Relaxed crystal structures

LaNi2GeH (Cmcm), relaxed in r2SCAN:
{"group": "Cmcm", "cell": {"a": 3.979, "b": 10.676, "c": 6.713}, "sites": [["La", "4c", 0, 0.4318, 0.25], ["Ni", "8f", 0, 0.1673, 0.0581], ["Ge", "4c", 0, 0.7158, 0.25], ["H", "4a", 0, 0, 0]]}

CaCo2Ge2 (I4/mmm), relaxed in r2SCAN:
{"group": "I4/mmm", "cell": {"a": 3.946, "c": 10.279}, "sites": [["Ca", "2a", 0, 0, 0], ["Co", "4d", 0, 0.5, 0.25], ["Ge", "4e", 0, 0, 0.368]]}

Ti4Ni4Ge7 (I4/mmm), relaxed in PBEsol:
{"group": "I4/mmm", "cell": {"a": 12.794, "c": 5.045}, "sites": [["Ti", "8h", 0.3652, 0.3652, 0], ["Ti", "8i", 0.1887, 0, 0], ["Ni", "16k", 0.1497, 0.6497, 0.25], ["Ge", "4e", 0, 0, 0.2516], ["Ge", "8h", 0.2011, 0.2011, 0], ["Ge", "8i", 0.4038, 0, 0], ["Ge", "8j", 0.2191, 0.5, 0]]}

BaCo2Ge2 (I4/mmm), relaxed in PBEsol:
{"group": "I4/mmm", "cell": {"a": 3.962, "c": 11.983}, "sites": [["Ba", "2a", 0, 0, 0], ["Co", "4d", 0, 0.5, 0.25], ["Ge", "4e", 0, 0, 0.3476]]}

Sm2Pt3Ge5 (Ibam), relaxed in r2SCAN:
{"group": "Ibam", "cell": {"a": 10.188, "b": 11.77, "c": 6.302}, "sites": [["Sm", "8j", 0.228, 0.3689, 0], ["Pt", "4a", 0, 0, 0.25], ["Pt", "8j", 0.1102, 0.6389, 0], ["Ge", "4b", 0.5, 0, 0.25], ["Ge", "8g", 0, 0.2271, 0.25], ["Ge", "8j", 0.1544, 0.1055, 0]]}

Ca2Pt2Ge (Fdd2), relaxed in r2SCAN:
{"group": "Fdd2", "cell": {"a": 9.802, "b": 15.659, "c": 5.562}, "sites": [["Ca", "16b", 0.0836, 0.2041, 0], ["Pt", "16b", 0.0896, 0.1264, 0.5017], ["Ge", "8a", 0, 0, 0.2745]]}
